Relaxed structures: Im-3m Na(110) on I4/mcm Nb5Ge3(110)

12 cells of Na(110) on 4 of Nb5Ge3(110), with [1-12] along [001]; the film is strained by +0.0% and −0.8% in the plane and +0.5% along its normal. The learned potential PET-MAD placed the film on the substrate, for up to three pairs of terminations. DFT then relaxed up to 6 Å on each side of the interface, with the rest of the substrate held and the rest of the film rigid, and the same atoms of each slab alone.

The interface (Ge48Na48Nb80), relaxed in r2SCAN+rVV10:
176
Lattice="-10.246 0 0 0 -14.3709 0 0 0 38.4" pbc="T T F"
Ge -8.967 -7.186 6.861
Ge -3.844 -7.186 6.861
Ge -6.406 -0.001 6.861
Ge -1.283 -0.001 6.861
Nb -7.706 -12.246 7.81
Nb -2.583 -12.246 7.81
Ge -10.238 -10.78 7.834
Ge -5.115 -10.78 7.834
Nb -7.657 -9.31 7.814
Nb -2.534 -9.31 7.814
Nb -5.144 -5.06 7.81
Nb -0.021 -5.06 7.81
Ge -7.676 -3.594 7.834
Ge -2.553 -3.594 7.834
Nb -10.219 -2.125 7.814
Nb -5.096 -2.125 7.814
Nb -10.166 -13.313 8.889
Nb -5.043 -13.313 8.889
Nb -5.192 -8.246 8.889
Nb -0.069 -8.246 8.889
Nb -7.604 -6.127 8.889
Nb -2.482 -6.127 8.889
Nb -7.753 -1.06 8.889
Nb -2.63 -1.06 8.889
Ge -7.65 -13.152 10.302
Ge -2.527 -13.152 10.302
Nb -8.973 -10.785 10.262
Nb -6.395 -10.771 10.258
Nb -3.849 -10.785 10.262
Nb -1.272 -10.771 10.258
Ge -7.718 -8.404 10.302
Ge -2.595 -8.404 10.302
Ge -10.212 -5.967 10.302
Ge -5.089 -5.967 10.302
Nb -8.956 -3.585 10.258
Nb -6.411 -3.6 10.262
Nb -3.833 -3.585 10.258
Nb -1.288 -3.6 10.262
Ge -5.156 -1.218 10.302
Ge -0.033 -1.218 10.302
Nb -10.241 -13.317 11.738
Nb -5.118 -13.317 11.738
Nb -5.131 -8.237 11.739
Nb -0.008 -8.237 11.739
Nb -7.679 -6.132 11.738
Nb -2.556 -6.132 11.738
Nb -7.692 -1.052 11.739
Nb -2.569 -1.052 11.739
Ge -5.123 -10.778 12.662
Ge 0 -10.778 12.662
Ge -7.684 -3.593 12.662
Ge -2.561 -3.593 12.662
Nb -7.684 -12.229 12.827
Nb -2.561 -12.229 12.827
Nb -7.684 -9.327 12.827
Nb -2.561 -9.327 12.827
Nb -5.123 -5.044 12.827
Nb 0 -5.044 12.827
Nb -5.123 -2.142 12.827
Nb 0 -2.142 12.827
Ge -8.965 -7.185 13.878
Ge -6.404 -7.185 13.878
Ge -3.842 -7.185 13.878
Ge -1.281 -7.185 13.878
Ge -8.965 0 13.878
Ge -6.404 0 13.878
Ge -3.842 0 13.878
Ge -1.281 0 13.878
Nb -5.123 -12.229 14.93
Nb 0 -12.229 14.93
Nb -5.123 -9.327 14.93
Nb 0 -9.327 14.93
Nb -7.684 -5.044 14.93
Nb -2.561 -5.044 14.93
Nb -7.684 -2.142 14.93
Nb -2.561 -2.142 14.93
Ge -7.684 -10.778 15.094
Ge -2.561 -10.778 15.094
Ge -5.123 -3.593 15.094
Ge 0 -3.593 15.094
Nb -7.679 -13.323 16.039
Nb -2.561 -13.324 16.033
Nb -7.689 -8.234 16.039
Nb -2.561 -8.233 16.034
Nb -10.243 -6.14 16.036
Nb -5.123 -6.139 16.035
Nb -5.126 -1.046 16.036
Nb 0 -1.046 16.035
Ge -10.209 -13.151 17.465
Ge -5.083 -13.144 17.471
Nb -8.957 -10.774 17.482
Nb -6.412 -10.783 17.483
Nb -3.838 -10.768 17.47
Nb -1.285 -10.79 17.471
Ge -5.159 -8.406 17.464
Ge -0.04 -8.413 17.471
Ge -7.643 -5.963 17.468
Ge -2.532 -5.965 17.461
Nb -8.97 -3.6 17.472
Nb -6.4 -3.586 17.471
Nb -3.85 -3.598 17.472
Nb -1.273 -3.588 17.471
Ge -7.726 -1.223 17.468
Ge -2.591 -1.221 17.46
Nb -7.576 -13.326 18.907
Nb -2.475 -13.339 18.922
Nb -7.794 -8.231 18.907
Nb -2.647 -8.218 18.923
Nb -5.049 -6.151 18.916
Nb -10.143 -6.139 18.9
Nb -5.229 -1.048 18.9
Nb -0.075 -1.035 18.917
Nb -5.123 -12.221 19.942
Nb -0.045 -12.243 19.926
Ge -2.562 -10.778 19.94
Nb -5.08 -9.316 19.924
Nb 0 -9.339 19.94
Nb -7.723 -5.057 19.936
Nb -2.592 -5.018 19.907
Nb -2.534 -2.174 19.904
Nb -7.651 -2.132 19.935
Ge -7.684 -10.778 19.986
Ge -10.234 -3.576 19.958
Ge -5.138 -3.61 19.956
Ge -1.258 -7.14 20.946
Ge -3.861 -0.051 20.943
Ge -8.935 -14.339 20.958
Ge -6.431 -7.22 20.956
Na -3.906 -6.795 22.279
Na -1.211 -0.426 22.272
Na -6.416 -14.13 22.414
Na -8.938 -7.456 22.415
Na -3.059 -12.213 22.597
Na -2.027 -9.361 22.61
Na -4.133 -2.507 22.648
Na -0.984 -4.689 22.65
Na -9.142 -11.634 22.783
Na -6.183 -9.95 22.791
Na -6.384 -4.733 22.758
Na -8.961 -2.454 22.775
Na -0.524 -13.821 25.628
Na -4.494 -7.848 25.646
Na -1.05 -6.812 25.552
Na -3.965 -0.466 25.56
Na -4.218 -11.288 25.738
Na -0.852 -10.379 25.737
Na -7.925 -5.454 25.716
Na -4.213 -4.293 25.745
Na -7.318 -1.856 25.712
Na -7.432 -12.607 25.778
Na -7.865 -9.073 25.789
Na -0.793 -2.996 25.776
Na -5.935 -13.835 28.683
Na -2.52 -12.638 28.683
Na -9.351 -11.44 28.683
Na -5.935 -10.243 28.683
Na -2.52 -9.045 28.683
Na -9.351 -7.847 28.683
Na -5.935 -6.65 28.683
Na -2.52 -5.452 28.683
Na -9.351 -4.255 28.683
Na -5.935 -3.057 28.683
Na -2.52 -1.86 28.683
Na -9.351 -0.662 28.683
Na -0.812 -13.839 31.654
Na -7.643 -12.642 31.654
Na -4.227 -11.444 31.654
Na -0.812 -10.247 31.654
Na -7.643 -9.049 31.654
Na -4.227 -7.851 31.654
Na -0.812 -6.654 31.654
Na -7.643 -5.456 31.654
Na -4.227 -4.259 31.654
Na -0.812 -3.061 31.654
Na -7.643 -1.864 31.654
Na -4.227 -0.666 31.654

The strained slab of Im-3m Na(110) alone (Na48), relaxed in r2SCAN+rVV10:
48
Lattice="-10.246 0 0 0 -14.3709 0 0 0 22.4" pbc="T T F"
Na -2.534 -12.671 6.746
Na -9.335 -11.432 6.713
Na -2.525 -9.079 6.709
Na -5.904 -3.098 6.732
Na -5.925 -13.864 6.776
Na -5.978 -10.235 6.785
Na -9.364 -7.838 6.772
Na -5.898 -6.689 6.795
Na -2.462 -5.491 6.791
Na -9.345 -4.276 6.76
Na -2.526 -1.883 6.789
Na -9.405 -0.671 6.801
Na -7.58 -12.629 9.707
Na -4.233 -11.435 9.715
Na -7.64 -9.071 9.714
Na -7.67 -5.451 9.741
Na -4.193 -4.294 9.71
Na -0.842 -3.07 9.716
Na -7.678 -1.919 9.722
Na -4.243 -0.631 9.747
Na -0.742 -13.799 9.753
Na -0.813 -10.254 9.76
Na -4.21 -7.855 9.752
Na -0.769 -6.636 9.766
Na -5.936 -13.847 12.72
Na -2.52 -12.649 12.72
Na -9.351 -11.452 12.72
Na -5.936 -10.254 12.72
Na -2.52 -9.057 12.72
Na -9.351 -7.859 12.72
Na -5.936 -6.661 12.72
Na -2.52 -5.464 12.72
Na -9.351 -4.266 12.72
Na -5.936 -3.069 12.72
Na -2.52 -1.871 12.72
Na -9.351 -0.674 12.72
Na -0.813 -13.851 15.691
Na -7.643 -12.653 15.691
Na -4.228 -11.456 15.691
Na -0.813 -10.258 15.691
Na -7.643 -9.061 15.691
Na -4.228 -7.863 15.691
Na -0.813 -6.666 15.691
Na -7.643 -5.468 15.691
Na -4.228 -4.27 15.691
Na -0.813 -3.073 15.691
Na -7.643 -1.875 15.691
Na -4.228 -0.678 15.691

The interface (Ge48Na48Nb80), relaxed in r2SCAN+rVV10:
176
Lattice="-10.246 0 0 0 -14.3709 0 0 0 38.4" pbc="T T F"
Ge -10.239 -10.781 7.114
Ge -5.116 -10.781 7.114
Ge -7.677 -3.596 7.114
Ge -2.554 -3.596 7.114
Nb -7.679 -12.157 7.19
Nb -2.556 -12.157 7.19
Nb -7.682 -9.413 7.202
Nb -2.559 -9.413 7.202
Nb -10.24 -4.971 7.19
Nb -5.117 -4.971 7.19
Nb -10.243 -2.228 7.202
Nb -5.12 -2.228 7.202
Nb -10.243 -13.299 8.196
Nb -5.12 -13.299 8.196
Nb -10.238 -8.255 8.191
Nb -5.115 -8.255 8.191
Nb -7.681 -6.113 8.196
Nb -2.558 -6.113 8.196
Nb -7.677 -1.07 8.191
Nb -2.554 -1.07 8.191
Ge -7.687 -13.156 9.613
Ge -2.564 -13.156 9.613
Nb -8.969 -10.779 9.57
Nb -6.401 -10.779 9.567
Nb -3.846 -10.779 9.57
Nb -1.278 -10.779 9.567
Ge -7.687 -8.399 9.614
Ge -2.564 -8.399 9.614
Ge -5.125 -5.971 9.613
Ge -0.002 -5.971 9.613
Nb -8.963 -3.594 9.567
Nb -6.408 -3.593 9.57
Nb -3.84 -3.594 9.567
Nb -1.285 -3.593 9.57
Ge -5.126 -1.214 9.614
Ge -0.003 -1.214 9.614
Nb -5.125 -13.318 11.031
Nb -0.002 -13.318 11.031
Nb -5.124 -8.237 11.031
Nb -0.001 -8.237 11.031
Nb -7.686 -6.132 11.031
Nb -2.563 -6.132 11.031
Nb -7.686 -1.052 11.031
Nb -2.563 -1.052 11.031
Ge -5.123 -10.778 11.969
Ge 0 -10.778 11.969
Ge -7.684 -3.593 11.969
Ge -2.561 -3.593 11.969
Nb -7.684 -12.229 12.133
Nb -2.561 -12.229 12.133
Nb -7.684 -9.327 12.133
Nb -2.561 -9.327 12.133
Nb -5.123 -5.044 12.133
Nb 0 -5.044 12.133
Nb -5.123 -2.142 12.133
Nb 0 -2.142 12.133
Ge -8.965 -7.185 13.185
Ge -6.404 -7.185 13.185
Ge -3.842 -7.185 13.185
Ge -1.281 -7.185 13.185
Ge -8.965 0 13.185
Ge -6.404 0 13.185
Ge -3.842 0 13.185
Ge -1.281 0 13.185
Nb -5.123 -12.229 14.236
Nb 0 -12.229 14.236
Nb -5.123 -9.327 14.236
Nb 0 -9.327 14.236
Nb -7.684 -5.044 14.236
Nb -2.561 -5.044 14.236
Nb -7.684 -2.142 14.236
Nb -2.561 -2.142 14.236
Ge -7.684 -10.778 14.4
Ge -2.561 -10.778 14.4
Ge -5.123 -3.593 14.4
Ge 0 -3.593 14.4
Nb -7.684 -13.318 15.329
Nb -2.563 -13.325 15.346
Nb -7.687 -8.232 15.343
Nb -2.56 -8.238 15.333
Nb -10.242 -6.14 15.346
Nb -5.126 -6.131 15.331
Nb -0.004 -1.051 15.337
Nb -5.119 -1.049 15.339
Ge -5.119 -13.153 16.786
Ge -0.005 -13.156 16.778
Nb -8.966 -10.777 16.784
Nb -6.404 -10.778 16.781
Nb -3.842 -10.779 16.783
Nb -1.282 -10.777 16.787
Ge -10.244 -8.403 16.799
Ge -5.125 -8.402 16.771
Ge -7.69 -5.966 16.798
Ge -2.556 -5.971 16.771
Nb -8.967 -3.596 16.789
Nb -6.403 -3.593 16.789
Nb -3.843 -3.591 16.79
Nb -1.28 -3.591 16.791
Ge -7.686 -1.217 16.767
Ge -2.563 -1.22 16.803
Nb -7.683 -13.309 18.174
Nb -2.567 -13.321 18.236
Nb -7.691 -8.243 18.223
Nb -2.552 -8.24 18.201
Nb -5.13 -6.115 18.171
Nb -5.117 -1.058 18.209
Nb -0.016 -1.051 18.218
Nb -10.234 -6.144 18.253
Ge -7.689 -10.798 19.242
Ge -2.568 -10.765 19.242
Nb -2.531 -5.061 19.244
Nb -7.706 -2.117 19.242
Nb -5.127 -12.238 19.276
Nb -0.018 -12.244 19.258
Nb -10.239 -9.32 19.299
Nb -5.111 -9.303 19.252
Nb -7.684 -5.058 19.304
Ge -10.242 -3.589 19.25
Ge -5.119 -3.597 19.266
Nb -2.566 -2.124 19.315
Ge -6.432 -14.366 20.312
Ge -8.941 -14.324 20.311
Ge -6.362 -7.163 20.325
Ge -3.853 -7.129 20.285
Ge -8.941 -7.211 20.425
Ge -1.313 -7.234 20.39
Ge -3.882 -0.005 20.386
Ge -1.264 -0.009 20.404
Na -2.485 -12.186 21.881
Na -7.169 -9.534 21.883
Na -0.206 -5.067 21.927
Na -6.077 -2.383 22.028
Na -9.866 -2.052 21.998
Na -3.236 -9.19 22.094
Na -3.818 -4.859 22.189
Na -9.419 -12.347 22.427
Na -5.801 -12.715 22.584
Na -10.236 -8.733 22.682
Na -7.264 -5.902 22.744
Na -2.799 -1.281 22.757
Na -7.983 -0.423 25.054
Na -4.962 -9.015 25.238
Na -1.628 -6.734 25.204
Na -1.133 -13.959 25.379
Na -1.452 -10.393 25.406
Na -8.323 -3.937 25.364
Na -1.454 -3.222 25.362
Na -8.076 -11.228 25.455
Na -4.96 -5.382 25.538
Na -4.819 -1.897 25.524
Na -4.502 -12.672 25.576
Na -8.374 -7.656 25.566
Na -6.51 -13.804 28.384
Na -9.926 -12.606 28.384
Na -3.095 -11.409 28.384
Na -6.51 -10.211 28.384
Na -9.926 -9.014 28.384
Na -3.095 -7.816 28.384
Na -6.51 -6.618 28.384
Na -9.926 -5.421 28.384
Na -3.095 -4.223 28.384
Na -6.51 -3.026 28.384
Na -9.926 -1.828 28.384
Na -3.095 -0.63 28.384
Na -1.387 -13.8 31.355
Na -4.803 -12.602 31.355
Na -8.218 -11.405 31.355
Na -1.387 -10.207 31.355
Na -4.803 -9.009 31.355
Na -8.218 -7.812 31.355
Na -1.387 -6.614 31.355
Na -4.803 -5.417 31.355
Na -8.218 -4.219 31.355
Na -1.387 -3.022 31.355
Na -4.803 -1.824 31.355
Na -8.218 -0.626 31.355

The interface (Ge48Na48Nb80), relaxed in r2SCAN+rVV10:
176
Lattice="-10.246 0 0 0 -14.3709 0 0 0 38.4" pbc="T T F"
Ge -8.962 -14.368 6.923
Ge -3.839 -14.368 6.923
Ge -8.966 -7.184 6.928
Ge -6.401 -7.182 6.923
Ge -3.843 -7.184 6.928
Ge -1.278 -7.182 6.923
Ge -6.404 0.001 6.928
Ge -1.281 0.001 6.928
Nb -7.68 -12.254 7.98
Nb -2.557 -12.254 7.98
Ge -10.245 -10.78 8.046
Ge -5.122 -10.78 8.046
Nb -7.679 -9.301 7.98
Nb -2.556 -9.301 7.98
Nb -10.242 -5.068 7.98
Nb -5.119 -5.068 7.98
Ge -7.683 -3.594 8.046
Ge -2.56 -3.594 8.046
Nb -10.24 -2.115 7.98
Nb -5.117 -2.115 7.98
Nb -10.245 -13.303 9.08
Nb -5.122 -13.303 9.08
Nb -10.242 -8.256 9.079
Nb -5.119 -8.256 9.079
Nb -7.683 -6.118 9.08
Nb -2.56 -6.118 9.08
Nb -7.681 -1.071 9.079
Nb -2.558 -1.071 9.079
Ge -7.688 -13.154 10.489
Ge -2.565 -13.154 10.489
Nb -8.977 -10.777 10.471
Nb -6.397 -10.778 10.472
Nb -3.854 -10.777 10.471
Nb -1.274 -10.778 10.472
Ge -7.686 -8.401 10.491
Ge -2.563 -8.401 10.491
Ge -5.126 -5.968 10.489
Ge -0.004 -5.968 10.489
Nb -8.958 -3.593 10.472
Nb -6.415 -3.592 10.471
Nb -3.835 -3.593 10.472
Nb -1.292 -3.592 10.471
Ge -5.125 -1.216 10.491
Ge -0.002 -1.216 10.491
Nb -5.125 -13.32 11.946
Nb -0.002 -13.32 11.946
Nb -5.124 -8.234 11.946
Nb -0.001 -8.234 11.946
Nb -7.687 -6.134 11.946
Nb -2.564 -6.134 11.946
Nb -7.686 -1.048 11.946
Nb -2.563 -1.048 11.946
Ge -5.123 -10.778 12.862
Ge 0 -10.778 12.862
Ge -7.684 -3.593 12.862
Ge -2.561 -3.593 12.862
Nb -7.684 -12.229 13.027
Nb -2.561 -12.229 13.027
Nb -7.684 -9.327 13.027
Nb -2.561 -9.327 13.027
Nb -5.123 -5.044 13.027
Nb 0 -5.044 13.027
Nb -5.123 -2.142 13.027
Nb 0 -2.142 13.027
Ge -8.965 -7.185 14.078
Ge -6.404 -7.185 14.078
Ge -3.842 -7.185 14.078
Ge -1.281 -7.185 14.078
Ge -8.965 0 14.078
Ge -6.404 0 14.078
Ge -3.842 0 14.078
Ge -1.281 0 14.078
Nb -5.122 -12.241 15.137
Nb -0.003 -12.241 15.124
Nb -5.117 -9.316 15.117
Nb -0.011 -9.316 15.122
Nb -7.683 -5.055 15.108
Nb -2.562 -5.053 15.13
Nb -7.678 -2.129 15.131
Nb -2.565 -2.127 15.123
Ge -7.684 -10.784 15.284
Ge -2.567 -10.775 15.306
Ge -5.118 -3.587 15.3
Ge -0.003 -3.592 15.29
Nb -7.684 -13.327 16.248
Nb -7.689 -8.242 16.228
Nb -5.122 -6.133 16.237
Nb -0.002 -6.137 16.238
Nb -10.243 -1.049 16.242
Nb -2.561 -13.32 16.251
Nb -2.563 -8.227 16.251
Nb -5.123 -1.041 16.255
Nb -8.965 -10.778 17.649
Ge -5.122 -8.411 17.647
Ge -7.686 -5.953 17.636
Ge -5.123 -13.153 17.694
Ge -10.244 -13.142 17.671
Nb -6.412 -10.778 17.658
Nb -3.839 -10.771 17.692
Nb -1.292 -10.776 17.688
Ge -0.01 -8.408 17.659
Ge -2.562 -5.967 17.677
Nb -8.968 -3.596 17.657
Nb -6.395 -3.596 17.674
Nb -3.846 -3.585 17.683
Nb -1.274 -3.589 17.668
Ge -7.675 -1.217 17.686
Ge -2.564 -1.222 17.668
Nb -7.694 -8.236 19.027
Nb -0.003 -1.079 19.048
Nb -7.678 -13.292 19.11
Nb -2.549 -13.304 19.08
Nb -5.134 -6.137 19.062
Nb -0.008 -6.129 19.08
Nb -5.104 -1.07 19.134
Nb -2.578 -8.22 19.162
Nb -10.225 -12.165 20.107
Nb -5.129 -12.086 20.101
Ge -7.714 -10.739 20.112
Nb -5.173 -9.352 20.085
Nb -0.015 -9.411 20.08
Nb -7.699 -5.064 20.089
Nb -2.553 -4.909 20.083
Ge -10.208 -3.604 20.14
Nb -7.684 -2.289 20.082
Nb -2.522 -2.166 20.115
Ge -2.544 -10.785 20.191
Ge -5.153 -3.63 20.166
Na -6.508 -0.078 22.132
Na -7.768 -7.932 22.204
Na -0.894 -6.985 22.222
Na -4.662 -6.314 22.22
Na -9.94 -0.473 22.183
Na -2.916 -13.562 22.25
Na -4.303 -2.638 22.819
Na -7.185 -11.313 22.851
Na -3.682 -9.835 22.853
Na -0.86 -3.58 22.898
Na -0.465 -10.795 23.067
Na -7.558 -3.875 23.078
Na -5.587 -14.247 25.55
Na -9.064 -13.023 25.543
Na -5.775 -7.093 25.533
Na -2.189 -1.168 25.509
Na -9.231 -5.818 25.581
Na -2.498 -4.82 25.581
Na -8.999 -9.358 25.695
Na -2.207 -8.302 25.68
Na -9.035 -2.142 25.703
Na -2.292 -11.984 25.785
Na -5.594 -10.66 25.782
Na -5.697 -3.469 25.941
Na -0.555 -14.253 28.635
Na -3.971 -13.055 28.635
Na -7.386 -11.858 28.635
Na -0.555 -10.66 28.635
Na -3.971 -9.463 28.635
Na -7.386 -8.265 28.635
Na -0.555 -7.068 28.635
Na -3.971 -5.87 28.635
Na -7.386 -4.673 28.635
Na -0.555 -3.475 28.635
Na -3.971 -2.277 28.635
Na -7.386 -1.08 28.635
Na -5.678 -14.249 31.606
Na -9.093 -13.051 31.606
Na -2.263 -11.854 31.606
Na -5.678 -10.656 31.606
Na -9.093 -9.459 31.606
Na -2.263 -8.261 31.606
Na -5.678 -7.064 31.606
Na -9.093 -5.866 31.606
Na -2.263 -4.668 31.606
Na -5.678 -3.471 31.606
Na -9.093 -2.273 31.606
Na -2.263 -1.076 31.606
